Relaxed structures from a DFT study of interstitial O near the interface of amorphous HfO2 on amorphous InGaZnO4

They can include metastable forms and reference structures, such as a clean host or a free molecule. Learned potentials proposed many of the starting structures, and made any amorphous part.

A periodic cell (Ga40Hf80In40O321Zn40, charge -1, net moment 1 μB), relaxed in HSE06:
521
Lattice="11 11 0 -11 11 0 0 0 26.3517" pbc="T T T"
O -3.087 12.068 0.05
O 7.918 12.066 0.042
O -4.935 8.417 0.092
O 6.065 8.421 0.095
In -9.28 9.335 0.235
In 1.719 9.34 0.234
O 4.351 5.747 0.442
O 4.355 16.742 0.434
O -5.805 11.098 0.48
O 5.194 11.098 0.482
Ga 0.854 4.341 0.723
O -7.571 8.293 0.667
O 3.428 8.299 0.673
Ga 0.858 15.339 0.724
In -1.425 2.123 0.918
O -0.611 5.62 0.874
In -1.425 13.125 0.92
O -0.613 16.613 0.874
Zn -5.767 13.035 1.021
Zn 5.229 13.038 1.017
O 0.191 7.99 1.119
O 0.191 18.983 1.12
O -3.334 9.787 1.505
O 7.668 9.786 1.505
Zn -4.024 7.485 1.578
Zn 6.975 7.486 1.578
O -3.815 5.414 1.685
O -3.814 16.415 1.686
In -6.157 9.568 1.806
In 4.839 9.571 1.811
In -1.295 9.56 1.867
O -10.254 10.297 1.852
O 0.749 10.303 1.852
In -9.112 12.037 1.927
In 1.888 12.038 1.931
In -1.297 20.543 1.869
O 0.763 2.837 1.987
O 1.836 5.373 1.979
Zn -3.723 11.6 2.048
Zn 7.273 11.596 2.045
O 0.761 13.839 1.993
O 1.839 16.372 1.978
Ga -2.001 5.507 2.211
In 3.626 6.615 2.215
O -7.351 13.145 2.212
O 3.648 13.142 2.214
Ga -2 16.506 2.214
In 3.634 17.606 2.211
O -2.218 7.448 2.3
O -2.222 18.444 2.308
Ga 0.637 6.77 2.45
O -4.373 13.417 2.381
O 6.633 13.415 2.36
Ga 0.642 17.768 2.453
O -1.756 3.663 2.624
O -1.762 14.661 2.636
O -1.728 11.852 2.653
O 9.266 11.857 2.656
O -5.643 7.751 2.767
O 5.356 7.752 2.767
O -7.791 10.437 2.819
O 3.205 10.433 2.833
Zn 2.951 3.782 2.88
Zn 2.944 14.778 2.885
Zn -4.792 15.212 2.931
Zn 6.209 15.202 2.931
O 1.969 7.825 3.11
O 1.977 18.824 3.105
O -5.143 10.844 3.368
O 5.857 10.841 3.375
O 4.502 15.875 3.447
O 4.505 4.885 3.453
O -0.543 5.923 3.62
Ga -9.363 9.611 3.564
Ga 1.623 9.612 3.573
O -0.538 16.924 3.624
Zn -6.761 11.92 3.717
Zn 4.236 11.915 3.719
In 0.105 3.849 3.791
Zn 8.175 13.436 3.846
In 0.097 14.847 3.8
O -0.69 9.291 3.92
Zn -2.847 13.447 3.864
O -0.698 20.275 3.92
O -9.772 11.591 4.097
O 1.223 11.599 4.104
O -3.343 5.989 4.527
In -1.89 7.597 4.499
O -3.337 16.973 4.537
In -1.886 18.582 4.517
O 1.995 4.008 4.563
In 10.201 11.347 4.593
In -0.805 11.365 4.604
O 1.988 15.008 4.57
In -5.209 7.189 4.736
In 5.793 7.179 4.732
Ga -4.153 10.378 4.814
Ga 6.851 10.367 4.817
O 3.679 6.833 4.913
O 3.68 17.822 4.908
O -3.711 8.649 4.951
O 7.287 8.637 4.96
O -4.237 14.274 5.04
O 6.775 14.27 5.004
O -0.803 2.602 5.154
O -2.826 11.673 5.214
O 8.183 11.65 5.219
O -0.81 13.632 5.191
O -8.929 9.418 5.413
O 2.05 9.412 5.43
O -7.264 12.685 5.401
O 3.739 12.69 5.401
In 3.635 4.834 5.524
In 3.634 15.827 5.526
Ga -3.747 4.804 5.877
Ga -3.747 15.808 5.906
Ga -7.997 8 6.098
Ga 3 7.999 6.114
In -8.971 11.581 6.092
In 2.015 11.609 6.102
Zn -5.572 13.143 6.078
Zn 5.438 13.146 6.056
O -5.37 5.6 6.276
O -5.036 11.085 6.274
O 5.975 11.08 6.281
O -5.366 16.625 6.287
O -1.073 7.479 6.432
O -0.036 10.742 6.496
O -1.097 18.469 6.465
O -0.033 21.71 6.484
O -6.24 8.456 6.662
O 4.752 8.465 6.685
Zn 0.393 8.784 6.729
Zn 0.382 19.757 6.763
Ga -0.372 2.986 6.908
Ga -0.389 14.015 6.95
Ga -3.271 11.933 7.083
Ga 7.737 11.939 7.077
O 0.102 4.708 7.282
O 1.819 7.372 7.35
O 1.818 18.382 7.333
O -2.659 4.848 7.363
Ga -6.109 10.121 7.434
Ga 4.887 10.137 7.432
O 0.05 15.734 7.408
O -2.692 15.86 7.417
O 3.31 4.46 7.527
Ga -1.206 6.02 7.492
O 3.284 15.45 7.529
O 0.996 1.88 7.585
O 0.989 12.907 7.595
Ga -1.26 17.057 7.588
Zn -5.451 6.953 7.698
Zn 5.563 6.969 7.711
O -7.853 10.67 7.697
O 3.151 10.697 7.691
O -4.525 13.204 7.715
O 6.483 13.22 7.684
O -1.806 2.127 7.751
O -1.821 13.134 7.784
Zn 1.744 5.545 8.045
O -2.52 10.52 7.977
O 8.464 10.548 8.035
Zn 1.737 16.565 8.052
In 10.394 11.337 8.428
In -0.629 11.333 8.46
O -3.831 7.249 8.664
O 7.175 7.282 8.698
O 0.646 9.494 8.783
O 0.601 20.485 8.804
In -3.217 3.429 8.915
O -5.175 10.396 8.942
O 5.777 10.411 8.974
In -3.224 14.407 8.957
Zn 2.024 2.235 9.146
Zn 2.025 13.264 9.145
Ga 4.199 4.511 9.233
O 4.484 6.427 9.197
O -0.654 6.498 9.23
In -3.42 9.162 9.219
Ga 4.197 15.516 9.223
O 4.467 17.409 9.178
In 7.538 9.197 9.264
Ga -8.617 9.974 9.263
Ga 2.402 10.001 9.261
O -0.776 17.62 9.33
Zn -5.535 12.318 9.441
Zn 5.463 12.336 9.451
O -7.078 13.663 9.54
O 3.932 13.67 9.548
Ga -0.036 8.181 9.903
O -7.362 8.884 10.024
O -4.91 15.485 9.977
O 6.1 15.477 9.963
O 2.359 16.37 10.05
Ga -0.115 19.285 10.031
O 2.41 5.319 10.053
O 3.633 8.909 10.063
O -8.928 11.451 10.242
O 2.108 11.482 10.241
O 7.109 12.966 10.296
O -1.662 8.788 10.425
O -1.043 11.804 10.411
O 10.044 11.864 10.377
O -3.913 12.951 10.36
O -1.929 3.871 10.543
In -4.703 6.598 10.524
In 6.305 6.596 10.546
Ga 3.164 7.086 10.477
Ga 3.133 18.101 10.487
O -2.034 14.938 10.642
O -1.728 19.988 10.567
Ga -1.349 5.602 10.703
Ga -1.395 16.659 10.802
O 1.351 2.725 10.944
O 1.345 13.747 10.932
O 1.404 7.786 10.978
O -4.495 8.758 11.033
O 1.377 18.89 11.033
O 6.479 8.772 11.082
Ga -6.106 9.73 11.226
Ga 4.889 9.771 11.225
O -6.12 11.558 11.195
O 4.964 11.604 11.284
In 8.288 11.71 11.371
Zn 0.598 0.621 11.543
O -2.822 6.305 11.532
In -2.846 11.639 11.499
Zn 0.559 11.591 11.491
Ga 1.704 4.384 11.608
In -7.659 12.831 11.559
In 3.343 12.843 11.569
Ga 1.696 15.405 11.601
O -2.845 17.421 11.618
O -6.493 6.691 11.748
Zn -4.221 14.39 11.727
Zn 6.694 14.374 11.688
O 4.519 6.687 11.792
O 0.008 5.184 11.883
O -0.001 16.189 11.903
O 3.471 14.946 12.133
O 3.468 3.909 12.177
In -2.326 8.256 12.396
In -1.179 3.264 12.491
In -1.166 14.229 12.52
In -2.414 19.452 12.5
O 0.287 20.969 12.576
O 0.77 10.034 12.665
O -2.124 10.259 12.79
Ga 4.432 5.248 12.893
Ga 1.147 8.281 12.861
O -6.777 9.329 12.901
O 4.28 9.387 12.932
O 7.883 13.199 12.892
Ga 4.42 16.288 12.88
Ga 1.061 19.34 12.923
O 8.05 10.518 12.989
O -3.043 13.186 12.955
O 6.129 15.535 13.145
O -0.265 1.58 13.186
O -4.236 10.711 13.19
O -0.147 12.592 13.176
O -4.835 15.547 13.166
O -0.511 7.486 13.293
O -8.385 12.056 13.338
O -0.598 18.494 13.317
O 2.08 6.722 13.449
O 2.767 12.142 13.414
O 2.05 17.761 13.427
O 1.152 3.918 13.617
O 1.197 14.954 13.631
Zn -3.308 5.786 13.723
Zn -3.239 16.82 13.715
O -3.7 7.636 13.754
Zn 5.631 8.439 13.807
Zn -5.16 8.801 13.815
O 7.295 7.673 13.857
Zn -0.595 10.695 13.921
Zn 10.222 10.731 13.937
O -1.608 4.649 13.983
O -1.584 15.651 13.997
Hf 0.274 5.747 14.124
Zn 3.131 10.352 14.132
Hf 0.282 16.771 14.123
Zn -7.764 10.368 14.154
Hf 1.382 2.125 14.489
Hf 1.434 13.163 14.479
Hf 7.352 11.998 14.621
O 4.286 5.579 14.721
Hf -3.748 12.033 14.725
O 4.278 16.607 14.708
O 1.845 19.9 14.746
O 1.871 8.832 14.843
O 5.608 13.279 15.1
O -5.448 13.318 15.168
Hf 3.084 18.278 15.25
Hf 3.044 7.209 15.328
O 8.883 10.901 15.362
O -2.17 10.973 15.351
Hf -5.335 15.299 15.437
Hf 5.619 15.261 15.409
O -6.177 8.347 15.493
O -10.43 11.331 15.519
O 0.576 11.292 15.512
O -3.671 5.154 15.644
O 4.781 8.252 15.553
O 6.028 10.846 15.734
O 8.379 13.375 15.71
O -3.642 16.222 15.665
O 1.674 5.726 15.824
O -2.593 13.465 15.76
O 1.707 16.804 15.796
O 0.019 2.807 15.945
O -0.773 6.012 15.902
O -5.033 10.91 15.904
O -8.207 13.631 15.901
O 2.869 13.67 15.901
O -0.744 17.04 15.906
O 0.109 13.78 15.976
O -7.809 10.824 16.072
O 3.211 10.813 16.076
Hf -1.816 4.29 16.169
Hf -1.81 15.323 16.188
Hf -1.095 12.177 16.529
Hf 4.48 12.252 16.54
Hf -1.093 1.17 16.552
Hf -6.55 12.265 16.606
Hf 1.306 9.746 16.709
Hf -9.686 9.774 16.7
O -3.453 7.846 16.943
O 7.56 7.847 16.949
Hf -5.006 9.126 17.034
Hf 6.012 9.127 17.009
O -0.194 8.261 17.14
O -0.175 19.279 17.139
O 2.426 7.852 17.216
O 2.453 18.923 17.15
Hf 0.607 6.422 17.438
O -5.604 15.396 17.379
O 5.385 15.36 17.358
Hf 0.642 17.44 17.416
Hf 1.72 3.337 17.529
Hf 1.735 14.323 17.526
O -0.127 4.353 17.678
O -0.112 15.362 17.673
O -0.702 10.601 17.786
O 10.316 10.605 17.795
O -2.686 4.63 17.954
O 5.853 12.532 18.039
O -2.677 15.643 17.977
O -5.835 7.53 18.078
O 5.19 7.535 18.094
Hf -1.985 8.708 18.136
O -5.156 12.566 18.084
Hf -1.968 19.706 18.135
Hf -4.228 6.123 18.163
Hf -4.222 17.136 18.181
O -1.721 1.952 18.317
O -3.459 10.104 18.339
O 7.556 10.11 18.309
O -1.703 12.949 18.321
O -7.561 13.309 18.317
O 3.452 13.277 18.3
O -8.869 10.294 18.407
O 2.136 10.264 18.412
O 4.914 10.074 18.532
O 2.096 5.144 18.568
O -6.104 10.086 18.56
O 2.109 16.15 18.552
O 0.968 1.964 18.71
O 0.989 12.964 18.726
Hf -7.482 8.549 19.038
Hf 3.526 8.539 19.045
Hf -5.782 14.28 19.188
Hf 5.216 14.255 19.163
Hf -1.199 3.736 19.293
O -0.407 6.19 19.331
O -2.86 7.18 19.268
Hf -1.186 14.735 19.288
O -0.402 17.194 19.328
O -2.849 18.195 19.28
O -5.167 5.313 19.729
O 1.674 7.782 19.741
Hf -4.72 11.296 19.716
Hf 6.285 11.283 19.696
Hf -1.171 11.412 19.658
Hf 9.831 11.412 19.662
Hf -8.435 11.848 19.733
Hf 2.577 11.837 19.714
O 1.669 18.788 19.709
O -5.157 16.319 19.754
O -1.003 9.108 19.927
O -0.994 20.126 19.926
O -4.178 13.547 20.224
O 6.83 13.538 20.196
Hf 1.369 5.782 20.373
O -6.448 12.303 20.416
O 4.569 12.294 20.398
Hf 1.371 16.781 20.354
O -2.365 4.75 20.534
O -2.351 15.742 20.543
O 2.998 9.941 20.649
O 0.383 4.066 20.733
O -6.752 7.64 20.704
O 4.251 7.634 20.713
O -8.023 9.944 20.651
O -2.861 11.088 20.721
O 8.138 11.079 20.711
O -10.412 11.208 20.686
O 0.589 11.198 20.678
O 0.4 15.063 20.727
O -1.265 2.173 20.768
O -1.252 13.172 20.768
O -6.844 14.863 20.819
O 4.168 14.851 20.803
Hf -1.743 6.636 20.941
Hf -1.734 17.628 20.942
Hf 0.81 9.131 21.058
Hf 0.814 20.134 21.055
O 2.291 13.034 21.395
O -8.722 13.051 21.405
O -4.999 9.969 21.462
O 6.006 9.96 21.453
Hf 4.662 5.753 21.606
Hf 4.663 16.747 21.587
Hf -3.499 3.593 21.764
O 0.146 7.056 21.763
Hf -3.493 14.604 21.78
O 0.153 18.059 21.755
Hf 0.391 2.284 21.898
O -3.051 7.839 21.875
Hf 0.406 13.276 21.889
O -3.037 18.835 21.884
O 2.53 5.937 21.992
O 2.533 16.936 21.976
O -4.503 5.255 22.297
Hf -6.805 9.241 22.273
Hf 4.198 9.244 22.274
Hf -3.085 9.795 22.335
Hf 7.917 9.792 22.331
Hf -6.873 13.359 22.341
Hf 4.132 13.353 22.33
O -4.502 16.26 22.314
O -0.9 20.592 22.548
O 2.089 8.697 22.623
O -0.907 9.589 22.55
O 2.091 19.69 22.621
O -2.073 5.622 22.861
O -6.969 11.248 22.862
O 4.043 11.248 22.86
O -4.838 13.46 22.92
O 6.167 13.451 22.907
O -2.073 16.612 22.867
O -5.903 7.417 23.114
O 5.097 7.42 23.123
O -2.271 2.908 23.229
O 4.147 4.309 23.231
O -2.272 13.901 23.239
O 4.148 15.304 23.217
Hf 1.534 17.963 23.441
O 0.609 0.849 23.468
Hf 1.53 6.971 23.45
O 0.612 11.844 23.465
O 0.411 14.418 23.547
O 0.41 3.425 23.552
Hf -3.763 6.762 23.577
Hf -3.759 17.764 23.585
O -2.486 11.152 23.96
O 8.518 11.154 23.952
O -3.732 8.811 24.08
O 7.267 8.815 24.079
Hf -1.317 4.432 24.349
O -7.741 13.136 24.319
O 3.259 13.137 24.311
Hf -0.608 10.438 24.359
Hf 10.394 10.438 24.359
Hf -1.31 15.423 24.351
O -7.03 9.288 24.518
O 3.967 9.293 24.523
O 0.083 6.042 24.589
O -4.876 11.338 24.592
O 6.126 11.338 24.593
Hf -3.657 12.995 24.567
Hf 7.347 12.994 24.561
O 0.086 17.037 24.585
O 2.946 6.357 24.704
O 2.95 17.35 24.694
O -5.112 5.867 24.901
O 0.613 8.654 24.89
Hf -6.872 11.26 24.883
Hf 4.131 11.263 24.882
O -5.111 16.873 24.911
O 0.615 19.651 24.89
Hf 1.201 2.072 25.02
Hf 1.203 13.069 25.017
Hf 3.981 4.373 25.19
O -2.51 6.397 25.249
Hf 3.98 15.367 25.177
Hf -6.432 7.432 25.327
Hf 4.567 7.437 25.332
O -2.508 17.401 25.253
O -2.796 3.638 25.555
O -2.789 14.636 25.564
Hf -3.724 10.033 25.773
Hf 7.278 10.033 25.773
O -5.463 14.11 25.78
O 5.535 14.105 25.77
Hf -0.84 18.298 25.85
O -0.196 0.8 25.924
O -0.288 3.334 25.944
Hf -0.846 7.301 25.853
O -1.699 9.272 25.867
O -0.197 11.799 25.923
O -0.282 14.33 25.945
O -1.697 20.269 25.865
O 2.235 3.71 26.01
O 2.237 14.707 26.008
O -8.617 11.393 26.129
O 2.384 11.398 26.129
Zn -4.198 4.797 26.251
Zn -4.192 15.798 26.252
